Relaxed structures from a DFT study of In on Ru's site at the basal ⟨a⟩ edge dislocation in Ru (P63/mmc)

They can include metastable forms and reference structures, such as a clean host or a free molecule. Learned potentials proposed many of the starting structures, and made any amorphous part.

The defect in the perfect supercell (InRu255), relaxed in PBEsol with the first 18 atoms held:
256
Lattice="21.528 0 0 10.764 16.9908 0 0 0 9.3219" pbc="T T T"
Ru 9.419 6.372 0.775
Ru 12.11 6.372 0.775
Ru 20.183 10.619 0.775
Ru 22.874 10.619 0.775
Ru 10.764 0 1.555
Ru 10.764 4.248 1.555
Ru 21.528 12.743 1.555
Ru 10.764 2.124 3.106
Ru 21.528 14.867 3.106
Ru 9.419 6.372 5.436
Ru 12.11 6.372 5.436
Ru 20.183 10.619 5.436
Ru 22.874 10.619 5.436
Ru 10.764 0 6.216
Ru 10.764 4.248 6.216
Ru 21.528 12.743 6.216
Ru 10.764 2.124 7.767
Ru 21.528 14.867 7.767
Ru 4.044 2.135 0.773
Ru 6.733 2.123 0.775
Ru 9.419 2.124 0.774
Ru 12.109 2.124 0.774
Ru 14.795 2.123 0.775
Ru 17.484 2.134 0.773
Ru 20.154 2.2 0.757
Ru 22.904 2.2 0.758
Ru 4.041 6.379 0.774
Ru 6.728 6.372 0.774
Ru 14.8 6.372 0.774
Ru 17.488 6.378 0.773
Ru 20.18 6.38 0.774
Ru 22.875 6.38 0.774
Ru 6.724 10.614 0.773
Ru 9.417 10.612 0.773
Ru 12.112 10.611 0.773
Ru 14.805 10.614 0.774
Ru 17.493 10.62 0.774
Ru 25.564 10.62 0.774
Ru 9.389 14.793 0.757
Ru 12.138 14.794 0.757
Ru 14.808 14.858 0.773
Ru 17.498 14.869 0.775
Ru 20.182 14.868 0.774
Ru 22.873 14.867 0.774
Ru 25.559 14.868 0.776
Ru 28.248 14.857 0.773
In 0.002 0.001 1.554
Ru 2.754 0.001 1.558
Ru 5.377 0.002 1.55
Ru 8.081 0.001 1.555
Ru 13.449 0 1.554
Ru 16.152 -0.001 1.551
Ru 18.777 -0.001 1.557
Ru 8.077 4.247 1.554
Ru 13.453 4.246 1.554
Ru 21.529 4.25 1.553
Ru 2.705 4.267 1.557
Ru 5.387 4.252 1.554
Ru 16.143 4.252 1.554
Ru 18.825 4.268 1.557
Ru 5.383 8.496 1.555
Ru 8.073 8.489 1.555
Ru 10.765 8.502 1.554
Ru 13.456 8.489 1.554
Ru 16.147 8.495 1.555
Ru 18.837 8.503 1.554
Ru 21.529 8.489 1.556
Ru 24.221 8.503 1.555
Ru 8.061 12.724 1.557
Ru 10.765 12.742 1.553
Ru 13.469 12.725 1.556
Ru 16.151 12.74 1.554
Ru 18.841 12.745 1.554
Ru 24.217 12.744 1.554
Ru 26.907 12.74 1.554
Ru 2.69 2.128 3.103
Ru 5.385 2.128 3.105
Ru 8.073 2.125 3.104
Ru 13.454 2.125 3.104
Ru 16.143 2.127 3.105
Ru 18.838 2.127 3.103
Ru 21.529 2.198 3.137
Ru 5.383 6.373 3.105
Ru 8.073 6.371 3.105
Ru 10.765 6.367 3.104
Ru 13.455 6.371 3.105
Ru 16.145 6.372 3.105
Ru 18.836 6.373 3.104
Ru 21.528 6.38 3.106
Ru 24.22 6.373 3.104
Ru 8.072 10.619 3.104
Ru 10.764 10.612 3.106
Ru 13.456 10.619 3.104
Ru 16.147 10.619 3.104
Ru 18.837 10.621 3.106
Ru 21.528 10.624 3.105
Ru 24.219 10.621 3.104
Ru 26.909 10.619 3.106
Ru 10.765 14.793 3.138
Ru 13.454 14.864 3.103
Ru 16.149 14.865 3.104
Ru 18.838 14.867 3.104
Ru 24.219 14.866 3.104
Ru 26.907 14.863 3.105
Ru 29.603 14.864 3.103
Ru 1.385 0.002 3.93
Ru 4.042 0.001 3.881
Ru 6.732 0 3.884
Ru 9.419 0 3.885
Ru 12.111 0 3.885
Ru 14.797 0.001 3.884
Ru 17.488 0 3.881
Ru 20.146 0 3.93
Ru 4.038 4.248 3.883
Ru 6.731 4.249 3.884
Ru 9.419 4.247 3.885
Ru 12.11 4.247 3.886
Ru 14.8 4.247 3.884
Ru 17.491 4.248 3.882
Ru 20.174 4.268 3.891
Ru 22.884 4.268 3.891
Ru 6.728 8.494 3.885
Ru 9.419 8.488 3.884
Ru 12.111 8.488 3.884
Ru 14.801 8.494 3.884
Ru 17.492 8.498 3.884
Ru 20.183 8.503 3.884
Ru 22.875 8.503 3.884
Ru 25.565 8.497 3.885
Ru 9.409 12.723 3.89
Ru 12.12 12.724 3.891
Ru 14.803 12.744 3.882
Ru 17.494 12.744 3.884
Ru 20.184 12.744 3.886
Ru 22.874 12.745 3.886
Ru 25.563 12.743 3.885
Ru 28.256 12.744 3.883
Ru 4.04 2.126 5.433
Ru 6.73 2.125 5.434
Ru 9.419 2.124 5.436
Ru 12.109 2.123 5.436
Ru 14.797 2.123 5.434
Ru 17.488 2.127 5.431
Ru 20.178 2.138 5.438
Ru 22.879 2.138 5.437
Ru 4.039 6.375 5.434
Ru 6.728 6.371 5.435
Ru 14.801 6.37 5.434
Ru 17.489 6.375 5.434
Ru 20.181 6.38 5.437
Ru 22.875 6.381 5.437
Ru 6.726 10.617 5.434
Ru 9.418 10.611 5.436
Ru 12.112 10.611 5.437
Ru 14.803 10.617 5.434
Ru 17.492 10.622 5.434
Ru 25.564 10.622 5.434
Ru 9.414 14.854 5.437
Ru 12.115 14.854 5.437
Ru 14.805 14.866 5.433
Ru 17.495 14.868 5.435
Ru 20.183 14.868 5.436
Ru 22.872 14.868 5.436
Ru 25.561 14.868 5.434
Ru 28.252 14.866 5.433
Ru 0.001 0.001 6.21
Ru 2.684 0 6.218
Ru 5.39 0.001 6.215
Ru 8.075 0.001 6.215
Ru 13.454 0 6.214
Ru 16.139 0 6.214
Ru 18.846 0.001 6.218
Ru 5.385 4.248 6.215
Ru 8.075 4.248 6.216
Ru 13.454 4.248 6.215
Ru 16.144 4.248 6.215
Ru 2.696 4.256 6.214
Ru 18.834 4.254 6.214
Ru 21.529 4.253 6.216
Ru 5.383 8.496 6.215
Ru 8.074 8.493 6.215
Ru 10.765 8.49 6.216
Ru 13.457 8.492 6.215
Ru 16.147 8.496 6.215
Ru 18.837 8.499 6.215
Ru 21.529 8.501 6.217
Ru 24.221 8.499 6.215
Ru 8.07 12.737 6.214
Ru 10.765 12.739 6.217
Ru 13.46 12.737 6.214
Ru 16.15 12.743 6.215
Ru 18.839 12.743 6.215
Ru 24.218 12.743 6.215
Ru 26.908 12.743 6.215
Ru 2.697 2.134 7.762
Ru 5.385 2.125 7.764
Ru 8.074 2.125 7.765
Ru 13.453 2.124 7.765
Ru 16.144 2.124 7.764
Ru 18.831 2.134 7.763
Ru 21.528 2.128 7.77
Ru 5.383 6.374 7.765
Ru 8.073 6.37 7.765
Ru 10.765 6.37 7.766
Ru 13.455 6.37 7.766
Ru 16.145 6.373 7.764
Ru 18.834 6.38 7.764
Ru 21.529 6.375 7.765
Ru 24.222 6.38 7.764
Ru 8.071 10.612 7.764
Ru 10.764 10.617 7.766
Ru 13.458 10.612 7.763
Ru 16.148 10.618 7.765
Ru 18.837 10.621 7.766
Ru 21.528 10.621 7.766
Ru 24.219 10.622 7.765
Ru 26.909 10.618 7.765
Ru 10.765 14.864 7.77
Ru 13.462 14.858 7.763
Ru 16.149 14.866 7.764
Ru 18.839 14.867 7.765
Ru 24.218 14.867 7.765
Ru 26.908 14.868 7.764
Ru 29.595 14.857 7.763
Ru 1.373 0 8.494
Ru 4.039 0 8.548
Ru 6.732 0 8.544
Ru 9.418 0.001 8.545
Ru 12.111 0 8.546
Ru 14.797 0 8.544
Ru 17.491 0 8.548
Ru 20.158 0 8.494
Ru 6.729 4.249 8.546
Ru 9.42 4.248 8.546
Ru 12.11 4.247 8.546
Ru 14.8 4.248 8.545
Ru 4.041 4.253 8.545
Ru 17.488 4.252 8.545
Ru 20.18 4.269 8.533
Ru 22.877 4.269 8.534
Ru 6.727 8.493 8.545
Ru 9.419 8.487 8.546
Ru 12.11 8.487 8.546
Ru 14.803 8.493 8.545
Ru 17.491 8.499 8.545
Ru 20.183 8.504 8.546
Ru 22.875 8.503 8.545
Ru 25.566 8.499 8.545
Ru 9.416 12.722 8.533
Ru 12.114 12.723 8.533
Ru 14.805 12.74 8.546
Ru 17.494 12.744 8.546
Ru 20.184 12.744 8.546
Ru 22.874 12.744 8.546
Ru 25.564 12.743 8.546
Ru 28.252 12.739 8.545
